Relaxed point defects in LiYGeSe4 (Pnma)

Each is one defect in a periodic cell, named by the atoms that it adds and removes. Nearby atoms may have rearranged, and its site needn't be the most stable one. Unless it was free, the lattice is the bulk crystal's, which may come from another functional.

One Se vacancy (Ge8Li8Se31Y8, charge +2), relaxed in r2SCAN+rVV10:
55
Lattice="0 8.1168 -6.4534 0 8.1168 6.4534 13.6866 0 0" pbc="T T T"
Li 13.642 8.044 -6.383
Se 2.355 8.341 -4.895
Se 5.685 6.306 -4.689
Se 9.077 8.315 -4.748
Ge 1.177 10.145 -3.827
Y 3.143 6.07 -3.314
Y 10.638 10.153 -3.049
Li 6.909 8.033 -2.857
Li 6.911 12.264 -2.851
Ge 12.546 6.06 -2.652
Se 8.003 10.148 -1.751
Se 4.606 4.16 -1.684
Se 0.808 2.028 -1.592
Se 11.333 4.269 -1.602
Se 7.786 5.967 -1.595
Se 0.937 6.055 -1.574
Se 11.417 7.904 -1.598
Se 11.424 12.391 -1.593
Se 0.939 14.244 -1.575
Se 4.546 7.841 -1.543
Se 1.192 10.146 -1.529
Se 4.545 12.453 -1.541
Ge 5.687 5.981 -0.54
Ge 5.681 14.319 -0.54
Y 3.276 2.036 -0.402
Li 0.054 8.095 -0.065
Y 3.696 10.144 -0.096
Li 0.057 12.196 -0.069
Li 13.633 4.125 0.072
Y 10.019 6.137 0.115
Y 10.022 14.163 0.11
Ge 8.681 2.031 0.371
Ge 7.966 10.148 0.575
Se 12.723 10.144 1.388
Se 2.323 3.848 1.545
Se 12.534 6.118 1.498
Se 12.536 14.171 1.498
Se 12.757 2.017 1.561
Se 2.279 8.317 1.588
Se 9.113 8.329 1.632
Se 2.277 11.976 1.585
Se 9.102 11.974 1.63
Se 9.069 3.864 1.704
Se 5.898 10.146 1.677
Se 5.687 5.871 1.764
Ge 1.07 10.146 2.546
Y 3.145 6.096 3.133
Li 6.78 7.985 3.057
Li 6.786 12.308 3.06
Y 10.642 10.157 3.23
Ge 12.548 6.123 3.801
Se 8.013 10.148 4.705
Se 11.325 7.911 4.84
Se 4.59 8.017 4.764
Se 7.781 6.22 4.86

One Se vacancy (Ge8Li8Se31Y8, charge -2), relaxed in r2SCAN+rVV10:
55
Lattice="0 8.1168 -6.4534 0 8.1168 6.4534 13.6866 0 0" pbc="T T T"
Li 0.035 8.173 -6.35
Se 2.302 8.329 -4.888
Se 9.127 8.297 -4.918
Se 5.687 6.076 -4.772
Se 12.842 10.155 -4.786
Ge 1.22 10.164 -3.457
Y 3.148 6.112 -3.424
Li 6.91 8.19 -3.251
Y 10.502 10.146 -3.224
Li 6.91 12.092 -3.246
Ge 12.545 6.089 -2.622
Se 8.072 10.145 -1.94
Se 4.553 4.277 -1.697
Se 7.778 6.095 -1.683
Se 4.527 7.961 -1.681
Se 4.511 12.325 -1.681
Se 1.147 2.023 -1.581
Se 0.975 6.197 -1.609
Se 11.422 7.948 -1.589
Se 11.412 12.345 -1.591
Se 0.984 14.072 -1.615
Se 11.483 4.249 -1.522
Ge 5.681 6.106 -0.629
Ge 5.673 14.182 -0.634
Y 3.638 2.027 -0.11
Li 0.029 4.011 0.089
Y 9.976 6.162 0.119
Y 3.872 10.143 0.053
Y 9.964 14.127 0.112
Li 13.491 7.967 0.205
Li 13.501 12.337 0.215
Ge 7.971 2.027 0.532
Ge 7.992 10.143 0.575
Se 2.161 8.292 1.426
Se 2.181 11.996 1.446
Se 2.297 3.865 1.541
Se 9.127 3.873 1.532
Se 12.515 5.987 1.52
Se 12.71 10.155 1.511
Se 12.51 14.319 1.519
Se 5.875 2.026 1.58
Se 5.698 6.097 1.683
Se 9.229 8.166 1.817
Se 9.234 12.115 1.807
Se 5.713 10.138 1.876
Ge 1.123 10.142 2.566
Y 3.155 6.067 3.023
Li 6.865 8.109 3.206
Li 6.854 12.191 3.188
Y 10.498 10.136 3.336
Ge 12.551 6.083 3.834
Se 4.55 7.905 4.747
Se 7.962 10.149 4.686
Se 7.774 6.079 4.764
Se 11.51 7.927 4.946

One Y vacancy (Ge8Li8Se32Y7, charge -3), relaxed in r2SCAN+rVV10:
55
Lattice="0 8.1168 -6.4534 0 8.1168 6.4534 13.6866 0 0" pbc="T T T"
Se 5.722 6.19 -4.753
Se 2.243 8.297 -4.848
Se 9.125 8.321 -4.808
Se 5.883 10.15 -4.816
Ge 1.115 10.148 -3.726
Y 3.215 6.045 -3.333
Li 6.666 8.162 -3.09
Y 10.543 10.15 -3.12
Li 6.664 12.133 -3.093
Ge 12.562 6.083 -2.664
Se 4.603 4.148 -1.671
Se 7.773 6.048 -1.662
Se 8.037 10.149 -1.712
Se 11.406 4.261 -1.582
Se 0.948 6.123 -1.587
Se 11.398 7.906 -1.602
Se 11.396 12.389 -1.599
Se 0.948 14.174 -1.587
Se 1.142 2.028 -1.509
Se 4.451 7.869 -1.523
Se 1.34 10.149 -1.487
Se 4.445 12.423 -1.525
Ge 5.634 6.075 -0.629
Ge 5.629 14.217 -0.631
Y 3.607 2.03 -0.076
Li 0.068 4.062 -0.016
Li 0.19 8.199 -0.024
Li 0.184 12.096 -0.018
Y 9.951 6.092 0.087
Y 9.948 14.21 0.087
Ge 7.976 2.03 0.572
Ge 7.901 10.149 0.618
Se 12.502 6.104 1.484
Se 12.5 14.192 1.483
Se 12.725 2.032 1.574
Se 2.244 3.883 1.602
Se 9.13 3.854 1.639
Se 2.323 8.293 1.591
Se 9.178 8.326 1.617
Se 5.845 10.149 1.566
Se 12.792 10.144 1.61
Se 2.314 12.008 1.593
Se 9.18 11.969 1.613
Se 5.724 5.99 1.703
Ge 1.282 10.147 2.596
Y 3.214 6.132 3.12
Li 6.744 8.183 3.086
Li 6.743 12.115 3.084
Y 10.588 10.15 3.297
Ge 12.563 6.095 3.791
Se 8.035 10.146 4.718
Se 7.769 6.129 4.792
Se 4.599 8.03 4.782
Se 11.405 7.917 4.868
Li 0.067 8.117 6.439

One Ge vacancy (Ge7Li8Se32Y8, charge -4), relaxed in r2SCAN+rVV10:
55
Lattice="0 8.1168 -6.4534 0 8.1168 6.4534 13.6866 0 0" pbc="T T T"
Li 0.046 8.126 -6.171
Se 2.339 8.072 -5.012
Se 9.037 8.283 -4.778
Se 5.841 10.148 -4.811
Se 5.752 6.077 -4.688
Y 3.146 6.184 -3.366
Y 10.756 10.15 -3.345
Li 6.786 8.148 -3.172
Li 6.782 12.15 -3.171
Ge 12.553 6.12 -2.641
Se 4.597 4.167 -1.67
Se 1.312 10.139 -1.653
Se 8.084 10.149 -1.742
Se 11.38 4.294 -1.584
Se 0.93 6.025 -1.552
Se 7.786 6.067 -1.607
Se 4.562 7.873 -1.557
Se 11.36 7.927 -1.611
Se 4.565 12.424 -1.555
Se 11.376 12.364 -1.605
Se 0.987 2.033 -1.478
Ge 5.667 5.991 -0.554
Ge 5.663 14.307 -0.55
Li 0.282 8.329 -0.197
Y 3.456 10.149 -0.185
Li 0.277 11.959 -0.212
Y 3.414 2.034 0.08
Y 10 6.086 0.121
Y 9.995 14.206 0.116
Li 0.048 4.046 0.272
Ge 7.944 2.031 0.612
Ge 7.973 10.142 0.555
Se 12.594 2.029 1.34
Se 2.329 4.089 1.465
Se 12.513 6.165 1.498
Se 12.503 14.125 1.503
Se 5.883 10.146 1.587
Se 12.756 10.143 1.576
Se 9.157 11.951 1.644
Se 9.029 3.897 1.683
Se 2.297 8.307 1.67
Se 9.158 8.337 1.652
Se 2.282 12 1.656
Se 5.75 6.102 1.762
Ge 1.154 10.152 2.685
Y 3.15 5.995 3.088
Li 6.773 8.19 3.229
Li 6.775 12.106 3.228
Y 10.611 10.152 3.366
Ge 12.557 6.058 3.807
Se 8.048 10.152 4.748
Se 7.78 6.119 4.845
Se 4.591 8.011 4.783
Se 0.93 6.163 4.901
Se 11.365 7.874 4.852

One Ge vacancy (Ge7Li8Se32Y8, charge -3, atomic moments summing to 0.7 μB), loosely relaxed in r2SCAN+rVV10:
55
Lattice="0 8.1168 -6.4534 0 8.1168 6.4534 13.6866 0 0" pbc="T T T"
Li 0.138 8.111 -6.085
Se 2.454 8.056 -5.034
Se 9.153 8.334 -4.806
Se 5.885 10.147 -4.806
Se 5.774 6.077 -4.72
Se 13.108 10.14 -4.376
Y 3.159 6.124 -3.407
Li 6.801 8.141 -3.194
Y 10.727 10.152 -3.203
Li 6.802 12.153 -3.192
Ge 12.554 6.077 -2.62
Se 1.116 10.143 -1.753
Se 8.094 10.147 -1.759
Se 4.616 4.158 -1.709
Se 11.365 4.258 -1.551
Se 0.942 6.008 -1.564
Se 7.773 6.073 -1.642
Se 4.537 7.863 -1.605
Se 11.354 7.884 -1.576
Se 4.541 12.429 -1.604
Se 11.361 12.411 -1.571
Se 1.009 2.031 -1.464
Ge 5.659 5.993 -0.582
Ge 5.651 14.304 -0.578
Y 3.399 10.147 -0.3
Li 0.147 8.265 -0.208
Li 0.141 12.025 -0.222
Y 3.481 2.037 0.039
Y 9.953 6.096 0.124
Y 9.949 14.204 0.119
Li 0.119 4.058 0.349
Ge 7.92 10.145 0.538
Ge 7.966 2.031 0.595
Se 2.434 4.122 1.419
Se 12.479 6.145 1.519
Se 5.799 10.146 1.507
Se 12.474 14.152 1.521
Se 9.147 3.847 1.649
Se 2.231 8.332 1.596
Se 9.095 8.343 1.645
Se 12.703 10.145 1.582
Se 9.094 11.95 1.639
Se 2.224 11.968 1.588
Se 5.776 6.095 1.73
Ge 1.099 10.149 2.68
Y 3.165 6.048 3.043
Li 6.76 8.185 3.196
Li 6.769 12.109 3.196
Y 10.549 10.151 3.35
Ge 12.557 6.105 3.832
Se 4.6 8.017 4.745
Se 8.013 10.148 4.734
Se 7.765 6.114 4.813
Se 0.944 6.172 4.887
Se 11.361 7.919 4.894

One interstitial Se atom (Ge8Li8Se33Y8, charge -2), loosely relaxed in r2SCAN+rVV10:
57
Lattice="0 8.1168 -6.4534 0 8.1168 6.4534 13.6866 0 0" pbc="T T T"
Se 2.416 8.315 -4.852
Se 5.926 10.11 -4.78
Se 12.965 10.153 -4.786
Se 5.654 6.039 -4.665
Se 8.837 8.085 -4.684
Ge 1.333 10.145 -3.697
Y 10.464 10.154 -3.499
Li 6.91 4.112 -3.268
Y 3.129 6.097 -3.297
Li 6.762 8.129 -3.14
Li 6.655 12.126 -3.114
Ge 12.553 6.359 -2.775
Se 11.528 4.472 -1.821
Se 8.024 10.138 -1.729
Se 4.529 4.294 -1.604
Se 7.794 6.096 -1.594
Se 0.937 6.291 -1.616
Se 4.55 7.914 -1.571
Se 11.314 8.063 -1.632
Se 11.35 12.223 -1.625
Se 0.919 14.055 -1.615
Se 7.772 14.161 -1.59
Se 4.505 12.386 -1.542
Se 1.209 2.04 -1.438
Se 1.299 10.154 -1.385
Ge 5.708 6.081 -0.53
Ge 5.694 14.207 -0.517
Y 3.833 2.024 -0.062
Li 0.064 4.073 -0.094
Se 10.598 2.239 -0.018
Li 13.54 8.206 0.021
Y 3.747 10.128 0.029
Li 13.575 12.108 0.034
Y 10.062 5.907 0.114
Y 10.039 14.209 0.122
Ge 8.129 2.043 0.534
Ge 8.124 10.092 0.566
Se 12.595 5.965 1.416
Se 12.623 14.36 1.361
Se 2.415 3.86 1.6
Se 6.015 10.122 1.642
Se 9.224 11.948 1.647
Se 2.246 8.32 1.661
Se 9.241 8.259 1.653
Se 12.655 10.148 1.722
Se 2.263 11.969 1.66
Se 5.627 6.133 1.777
Se 8.729 4.089 1.877
Ge 1.081 10.149 2.709
Y 3.118 6.078 3.153
Li 6.923 8.022 3.179
Y 10.374 10.151 3.632
Ge 12.509 5.901 3.74
Se 7.621 10.13 4.669
Se 11.469 7.776 4.763
Se 4.531 7.881 4.841
Li 0.065 8.138 6.363

One interstitial Se atom (Ge8Li8Se33Y8, charge -1, atomic moments summing to 0.7 μB), relaxed in r2SCAN+rVV10:
57
Lattice="0 8.1168 -6.4534 0 8.1168 6.4534 13.6866 0 0" pbc="T T T"
Se 8.849 8.141 -4.755
Se 2.401 8.316 -4.832
Se 5.897 10.136 -4.773
Se 12.987 10.146 -4.771
Se 5.666 6.054 -4.676
Ge 1.355 10.157 -3.668
Y 10.488 10.17 -3.495
Li 6.896 4.125 -3.275
Y 3.14 6.087 -3.3
Li 6.723 8.153 -3.146
Li 6.691 12.124 -3.142
Ge 12.54 6.301 -2.705
Se 11.462 4.413 -1.693
Se 8.046 10.141 -1.749
Se 4.54 4.282 -1.611
Se 7.774 6.119 -1.619
Se 0.926 6.247 -1.593
Se 4.528 7.912 -1.566
Se 11.336 8.069 -1.64
Se 11.357 12.221 -1.633
Se 4.517 12.374 -1.556
Se 0.927 14.065 -1.591
Se 7.771 14.16 -1.619
Se 1.174 2.032 -1.43
Se 1.287 10.153 -1.363
Ge 5.694 6.083 -0.533
Ge 5.693 14.197 -0.53
Y 3.782 2.023 -0.077
Li 0.098 4.073 -0.068
Se 10.673 2.031 -0.008
Li 13.574 8.207 0.037
Y 3.739 10.135 0.032
Li 13.599 12.11 0.048
Y 10.02 6.114 0.094
Y 10.02 14.175 0.084
Ge 8.032 2.056 0.514
Ge 8.104 10.139 0.554
Se 12.57 5.981 1.422
Se 12.561 14.309 1.435
Se 2.411 3.869 1.61
Se 6.011 10.141 1.64
Se 8.811 4.068 1.734
Se 2.248 8.322 1.669
Se 9.21 8.315 1.674
Se 12.661 10.156 1.712
Se 2.257 11.97 1.665
Se 9.224 11.961 1.657
Se 5.652 6.115 1.774
Ge 1.083 10.148 2.715
Y 3.137 6.085 3.158
Li 6.895 8.035 3.181
Y 10.421 10.142 3.598
Ge 12.545 5.875 3.736
Se 7.672 10.147 4.646
Se 11.479 7.75 4.748
Se 4.544 7.887 4.842
Li 0.078 8.109 6.389

One interstitial Se atom (Ge8Li8Se33Y8, charge -3, atomic moments summing to 0.7 μB), loosely relaxed in r2SCAN+rVV10:
57
Lattice="0 8.1168 -6.4534 0 8.1168 6.4534 13.6866 0 0" pbc="T T T"
Se 2.349 8.271 -4.882
Se 8.971 8.023 -4.692
Se 5.823 10.082 -4.659
Se 5.676 6.024 -4.632
Ge 1.283 10.116 -3.718
Y 10.412 10.192 -3.51
Y 3.149 6.097 -3.298
Li 6.85 8.091 -3.174
Li 6.595 12.097 -3.083
Ge 12.591 6.453 -2.821
Se 11.632 4.509 -1.95
Se 8.019 10.111 -1.735
Se 4.522 4.258 -1.601
Se 7.817 6.039 -1.578
Se 0.962 6.349 -1.624
Se 4.585 7.885 -1.57
Se 11.324 8.084 -1.644
Se 11.404 12.23 -1.608
Se 0.901 14.142 -1.63
Se 7.753 14.127 -1.571
Se 4.469 12.415 -1.5
Se 1.213 2.07 -1.438
Se 1.3 10.174 -1.396
Ge 5.724 6.033 -0.531
Ge 5.694 14.234 -0.487
Li 0.041 4.104 -0.112
Y 3.836 2.01 -0.003
Se 10.549 2.582 -0.008
Li 13.503 8.264 -0.029
Y 3.758 10.108 0.007
Li 13.6 12.119 0.025
Y 10.089 5.599 0.122
Y 10.036 14.186 0.138
Ge 8.075 2.073 0.585
Ge 8.142 9.999 0.559
Se 12.669 14.383 1.319
Se 12.597 6.031 1.423
Se 12.912 2.083 1.628
Se 2.36 3.858 1.609
Se 9.299 8.215 1.625
Se 6.011 10.047 1.6
Se 9.187 11.903 1.627
Se 2.278 11.964 1.649
Se 2.265 8.333 1.672
Se 12.661 10.142 1.709
Se 5.608 6.105 1.777
Se 8.731 4.245 2.1
Ge 1.079 10.158 2.709
Li 7.016 7.972 3.136
Y 3.117 6.074 3.154
Li 6.94 12.128 3.201
Y 10.338 10.177 3.633
Ge 12.486 5.939 3.746
Se 7.656 10.031 4.621
Se 11.4 7.799 4.774
Se 4.516 7.889 4.853
Li -0.001 8.198 6.336

One interstitial Li atom (Ge8Li9Se32Y8, charge +1), relaxed in r2SCAN+rVV10:
57
Lattice="0 8.1168 -6.4534 0 8.1168 6.4534 13.6866 0 0" pbc="T T T"
Li 11.709 8.417 -5.56
Se 2.262 8.342 -4.862
Se 9.21 8.301 -4.798
Se 5.934 10.086 -4.79
Se 5.689 6.068 -4.738
Ge 1.157 10.183 -3.783
Y 3.148 6.076 -3.356
Li 6.789 8.086 -3.179
Li 6.778 12.146 -3.249
Y 10.44 10.186 -2.955
Ge 12.526 6.105 -2.647
Se 4.545 4.253 -1.653
Se 7.782 6.058 -1.684
Se 7.891 10.132 -1.688
Se 4.501 12.382 -1.654
Se 0.965 14.026 -1.675
Se 11.395 4.274 -1.59
Se 0.936 6.126 -1.608
Se 4.535 7.891 -1.636
Se 11.399 7.923 -1.56
Se 1.174 2.11 -1.499
Se 1.177 10.123 -1.486
Se 11.396 12.365 -1.506
Ge 5.705 6.068 -0.599
Ge 5.656 14.192 -0.589
Y 3.738 2.032 -0.104
Y 3.708 10.137 -0.107
Li 0.018 4.168 -0.016
Li 13.681 8.148 -0.001
Li 0.028 12.135 -0.015
Y 9.948 6.084 0.107
Y 9.837 14.091 0.09
Ge 8.014 2.015 0.589
Ge 7.93 10.101 0.622
Se 12.473 6.159 1.513
Se 12.478 14.242 1.478
Se 2.298 3.86 1.553
Se 2.252 8.329 1.581
Se 12.731 10.182 1.591
Se 2.273 11.985 1.561
Se 12.694 2.339 1.747
Se 9.16 3.829 1.654
Se 5.732 6.056 1.707
Se 9.126 8.306 1.658
Se 5.859 10.109 1.708
Se 9.082 11.929 1.677
Ge 1.138 10.168 2.64
Y 3.192 6.096 3.036
Li 6.817 8.105 3.23
Y 10.544 10.142 3.347
Li 6.808 12.135 3.252
Ge 12.526 6.039 3.806
Se 8.013 10.115 4.744
Se 7.73 6.066 4.757
Se 4.525 7.911 4.802
Se 11.356 7.866 4.88
Li 0.614 8.007 6.077

One interstitial Y atom (Ge8Li8Se32Y9, charge +3), loosely relaxed in r2SCAN+rVV10:
57
Lattice="0 8.1168 -6.4534 0 8.1168 6.4534 13.6866 0 0" pbc="T T T"
Se 2.325 8.337 -4.935
Se 9.06 8.319 -4.756
Ge 1.138 10.155 -3.909
Y 6.434 8.158 -3.455
Y 2.885 6.037 -3.391
Y 10.718 10.266 -3.226
Ge 12.449 6.096 -2.699
Se 4.506 4.253 -1.792
Li 8.976 8.065 -1.821
Se 7.931 10.235 -1.819
Se 4.513 12.382 -1.773
Se 11.259 4.288 -1.674
Se 7.703 6.022 -1.672
Se 0.951 2.05 -1.611
Se 0.816 6.112 -1.566
Se 4.318 7.858 -1.599
Se 11.382 7.975 -1.58
Se 1.067 10.159 -1.609
Se 11.35 12.397 -1.603
Se 0.893 14.218 -1.56
Ge 5.61 14.232 -0.735
Ge 5.563 6.019 -0.592
Y 3.474 2.026 -0.348
Y 3.55 10.26 -0.165
Li 13.63 4.071 -0.071
Li 13.61 12.185 -0.074
Li 0.004 8.14 -0.019
Y 9.946 14.175 0.079
Y 10.11 6.01 0.224
Ge 7.992 2.082 0.496
Ge 7.851 10.162 0.55
Se 12.75 2.013 1.417
Se 5.797 2.217 1.393
Se 12.654 10.134 1.415
Se 2.262 3.857 1.462
Se 12.589 6.089 1.503
Se 9.045 8.313 1.504
Se 2.248 8.356 1.518
Se 2.124 12 1.503
Se 12.465 14.251 1.461
Se 5.772 10.076 1.577
Se 8.997 11.967 1.597
Se 5.481 14.043 1.611
Se 9.052 3.862 1.67
Se 5.594 6.097 1.681
Ge 1.018 10.132 2.538
Y 3 6.089 3.039
Li 6.797 8.099 3.15
Li 6.766 4.178 3.155
Y 10.53 10.128 3.217
Li 6.753 12.05 3.169
Ge 12.51 6.121 3.815
Se 4.5 7.938 4.673
Se 8.01 10.106 4.672
Se 7.742 6.12 4.777
Se 11.282 7.913 4.819
Li 13.628 8.113 6.345

One interstitial Y atom (Ge8Li8Se32Y9, charge +2, atomic moments summing to 0.7 μB), loosely relaxed in r2SCAN+rVV10:
57
Lattice="0 8.1168 -6.4534 0 8.1168 6.4534 13.6866 0 0" pbc="T T T"
Se 2.256 8.309 -4.945
Se 9.107 8.22 -4.636
Ge 1.108 10.145 -3.912
Y 6.504 8.138 -3.455
Y 2.894 6.04 -3.386
Y 10.646 10.285 -3.24
Ge 12.443 6.123 -2.702
Se 4.497 4.246 -1.781
Se 7.912 10.248 -1.829
Se 4.511 12.384 -1.77
Se 11.275 4.284 -1.696
Se 7.711 6.017 -1.654
Li 8.988 8.081 -1.704
Se 1.002 2.043 -1.594
Se 0.818 6.108 -1.569
Se 4.341 7.854 -1.614
Se 11.415 7.996 -1.559
Se 1.066 10.158 -1.609
Se 11.364 12.383 -1.564
Se 0.884 14.216 -1.551
Ge 5.618 14.234 -0.738
Ge 5.571 6.009 -0.588
Y 3.529 2.018 -0.278
Y 3.548 10.246 -0.185
Li 13.618 4.056 -0.087
Li 13.603 12.176 -0.054
Li 0.005 8.147 -0.02
Y 9.96 14.232 0.093
Y 10.138 5.973 0.235
Ge 8.03 2.077 0.431
Ge 7.844 10.178 0.531
Se 12.717 2.018 1.424
Se 5.775 2.174 1.443
Se 9.038 8.305 1.439
Se 12.656 10.135 1.445
Se 2.226 3.856 1.469
Se 12.626 6.09 1.506
Se 2.25 8.357 1.521
Se 2.14 11.99 1.508
Se 9.009 11.989 1.536
Se 12.494 14.244 1.457
Se 5.762 10.087 1.552
Se 5.473 14.047 1.605
Se 9.065 3.956 1.722
Se 5.567 6.104 1.688
Ge 1.021 10.132 2.556
Y 2.982 6.081 3.048
Li 6.761 4.181 3.11
Li 6.813 8.109 3.131
Li 6.762 12.069 3.132
Y 10.453 10.134 3.199
Ge 12.498 6.093 3.817
Se 7.958 10.141 4.511
Se 4.484 7.931 4.681
Se 7.745 6.121 4.772
Se 11.289 7.923 4.788
Li 13.616 8.119 6.351

One interstitial Ge atom (Ge9Li8Se32Y8, charge +4), relaxed in r2SCAN+rVV10:
57
Lattice="0 8.1168 -6.4534 0 8.1168 6.4534 13.6866 0 0" pbc="T T T"
Ge 11.748 8.318 -5.54
Se 2.311 8.311 -4.921
Se 5.746 6.108 -4.798
Se 9.375 8.333 -4.821
Se 6.012 10.031 -4.753
Ge 1.268 10.107 -3.812
Y 3.193 6.05 -3.395
Li 6.769 4.047 -3.201
Li 6.703 12.133 -3.234
Li 6.615 8.134 -3.038
Y 10.325 10.261 -2.763
Ge 12.502 6.194 -2.473
Se 7.767 6.109 -1.77
Se 4.56 4.257 -1.678
Se 4.396 12.394 -1.701
Se 1.05 13.785 -1.745
Se 0.956 6.15 -1.614
Se 4.459 7.88 -1.615
Se 7.808 10.172 -1.601
Se 1.178 2.066 -1.502
Se 11.366 4.361 -1.481
Se 1.165 9.952 -1.543
Se 11.38 8.011 -1.441
Se 11.403 12.386 -1.346
Ge 5.707 6.089 -0.645
Ge 5.542 14.206 -0.641
Li 0.105 4.12 -0.23
Li 0.152 11.91 -0.169
Y 3.823 2.091 -0.102
Y 3.711 10.15 -0.105
Y 9.554 14.021 0.026
Y 9.787 6.166 0.148
Li 13.601 8.07 0.159
Ge 8.038 2.138 0.582
Ge 7.892 10.117 0.723
Se 2.198 3.839 1.47
Se 2.175 8.345 1.539
Se 2.247 12.013 1.512
Se 12.386 14.248 1.547
Se 12.348 6.067 1.628
Se 12.716 10.298 1.637
Se 12.637 2.25 1.701
Se 9.224 3.848 1.71
Se 5.823 6.048 1.658
Se 9.051 11.966 1.742
Se 9.155 8.372 1.762
Se 5.814 10.153 1.768
Ge 1.156 10.213 2.638
Y 3.239 6.083 2.857
Li 6.742 8.155 3.175
Y 10.558 10.272 3.396
Ge 12.604 5.949 3.891
Se 7.599 6.13 4.64
Se 4.363 7.917 4.772
Se 8.012 10.14 4.767
Se 11.347 7.907 5.013
Li 1.661 7.844 5.585

One interstitial Ge atom (Ge9Li8Se32Y8, charge +2), relaxed in r2SCAN+rVV10:
57
Lattice="0 8.1168 -6.4534 0 8.1168 6.4534 13.6866 0 0" pbc="T T T"
Se 2.191 8.273 -4.915
Se 9.223 8.383 -4.887
Se 5.91 10.143 -4.756
Se 12.693 10.071 -4.82
Se 5.841 6.093 -4.724
Ge 1.076 10.065 -3.744
Y 3.261 6.086 -3.624
Li 7.083 8.079 -3.371
Li 6.843 12.163 -3.189
Y 10.484 10.201 -3.074
Ge 12.383 6.167 -2.664
Se 0.988 5.661 -1.875
Se 7.852 6.07 -1.697
Se 7.919 10.094 -1.724
Se 11.337 4.322 -1.574
Se 4.563 12.399 -1.63
Se 11.46 12.387 -1.591
Se 0.985 14.167 -1.575
Se 4.312 4.415 -1.462
Se 4.38 7.807 -1.534
Se 11.426 7.981 -1.494
Se 1.197 2.002 -1.447
Se 1.185 9.916 -1.447
Ge 5.749 14.207 -0.599
Ge 5.857 6.095 -0.548
Ge 2.73 6.203 -0.186
Y 3.729 10.209 -0.07
Li 0.047 12.095 -0.11
Y 3.715 1.949 -0.038
Li 13.54 3.891 0.051
Y 10.006 14.226 0.06
Y 10.014 6.113 0.208
Li 13.418 8.281 0.255
Ge 7.981 2.08 0.594
Ge 7.981 10.13 0.582
Se 12.624 6.051 1.453
Se 2.253 11.997 1.512
Se 12.515 14.226 1.51
Se 9.213 11.941 1.56
Se 2.303 3.759 1.717
Se 9.091 3.908 1.685
Se 5.761 6.12 1.746
Se 9.106 8.317 1.687
Se 2.243 8.408 1.67
Se 5.907 10.175 1.689
Se 12.694 10.315 1.673
Ge 1.095 10.255 2.713
Y 3.156 6.095 3.092
Li 7.063 12.219 3.068
Li 6.852 8.16 3.279
Y 10.478 10.151 3.397
Ge 12.609 6.077 3.777
Se 7.916 10.227 4.74
Se 7.811 6.097 4.764
Se 4.561 7.899 4.829
Se 11.45 7.905 4.814
Li 13.657 8.093 6.409

One interstitial Ge atom (Ge9Li8Se32Y8, charge +3, atomic moments summing to 0.7 μB), relaxed in r2SCAN+rVV10:
57
Lattice="0 8.1168 -6.4534 0 8.1168 6.4534 13.6866 0 0" pbc="T T T"
Ge 11.974 8.401 -5.693
Se 2.247 8.372 -4.874
Se 9.477 8.366 -4.887
Se 5.715 6.098 -4.762
Se 6.035 10.033 -4.767
Ge 1.228 10.216 -3.763
Y 3.158 6.099 -3.379
Li 6.775 4.041 -3.192
Li 6.714 12.143 -3.229
Li 6.636 8.117 -3.061
Y 10.344 10.209 -2.784
Ge 12.486 6.144 -2.541
Se 0.974 13.843 -1.762
Se 4.53 4.27 -1.672
Se 7.758 6.091 -1.745
Se 4.401 12.404 -1.669
Se 0.929 6.126 -1.624
Se 4.465 7.89 -1.595
Se 7.788 10.149 -1.635
Se 1.153 2.07 -1.473
Se 11.358 4.302 -1.539
Se 11.392 7.963 -1.465
Se 1.207 10 -1.491
Se 11.397 12.355 -1.383
Ge 5.695 6.082 -0.624
Ge 5.55 14.207 -0.606
Y 3.818 2.1 -0.065
Li 0.07 4.141 -0.139
Y 3.716 10.163 -0.076
Li 0.13 11.964 -0.131
Y 9.84 6.109 0.125
Li 13.636 8.082 0.105
Y 9.623 14.025 0.055
Ge 8.086 2.099 0.586
Ge 7.874 10.081 0.684
Se 2.269 3.883 1.496
Se 12.401 6.07 1.533
Se 12.35 14.163 1.525
Se 2.197 8.358 1.569
Se 12.727 10.232 1.613
Se 2.25 12.017 1.558
Se 9.206 3.853 1.733
Se 5.786 6.051 1.682
Se 9.118 8.32 1.711
Se 9.034 11.923 1.702
Se 5.819 10.13 1.781
Se 12.665 2.484 1.884
Ge 1.142 10.21 2.662
Y 3.217 6.107 2.918
Li 6.764 8.139 3.206
Y 10.544 10.21 3.339
Ge 12.526 5.955 3.816
Se 7.606 6.126 4.693
Se 11.194 7.768 4.804
Se 4.364 7.925 4.818
Se 8.024 10.15 4.761
Li 1.634 7.855 5.636

One interstitial Ge atom (Ge9Li8Se32Y8, charge +1, atomic moments summing to 0.7 μB), relaxed in r2SCAN+rVV10:
57
Lattice="0 8.1168 -6.4534 0 8.1168 6.4534 13.6866 0 0" pbc="T T T"
Se 2.215 8.257 -4.868
Se 9.185 8.358 -4.906
Se 5.9 10.128 -4.773
Se 12.701 10.09 -4.849
Se 5.732 6.093 -4.678
Ge 1.07 10.056 -3.747
Y 3.174 6.082 -3.419
Li 7.038 8.071 -3.376
Li 6.853 12.135 -3.16
Y 10.484 10.163 -3.105
Ge 12.37 6.094 -2.732
Se 7.908 6.087 -1.717
Se 7.916 10.09 -1.743
Se 11.43 12.383 -1.659
Se 11.333 4.231 -1.566
Se 0.986 6.074 -1.632
Se 11.319 7.947 -1.574
Se 4.538 12.39 -1.607
Se 0.996 14.199 -1.614
Se 1.165 2.099 -1.445
Se 4.471 4.36 -1.427
Se 4.481 7.81 -1.439
Se 1.16 10.058 -1.444
Ge 5.697 14.199 -0.552
Ge 5.958 6.081 -0.498
Ge 2.899 6.1 -0.091
Li 13.671 12.174 -0.07
Y 3.69 1.937 -0.037
Li 13.558 3.981 -0.004
Li 13.517 8.193 0.038
Y 3.688 10.214 -0.036
Y 10.009 14.212 0.026
Y 10.062 6.088 0.177
Ge 7.969 2.064 0.566
Ge 7.977 10.111 0.565
Se 12.635 6.081 1.444
Se 12.478 14.203 1.398
Se 9.186 11.94 1.544
Se 12.693 10.216 1.609
Se 2.228 12.023 1.586
Se 2.294 3.753 1.702
Se 9.083 3.884 1.664
Se 9.096 8.296 1.667
Se 2.273 8.407 1.698
Se 5.904 10.164 1.676
Se 5.871 6.088 1.803
Ge 1.064 10.235 2.706
Y 3.201 6.082 3.043
Li 7.029 12.231 3.066
Li 6.862 8.158 3.296
Y 10.477 10.147 3.357
Ge 12.609 6.089 3.76
Se 7.907 10.211 4.711
Se 7.762 6.083 4.807
Se 4.546 7.896 4.835
Se 11.433 7.915 4.787
Li 13.654 8.107 6.403
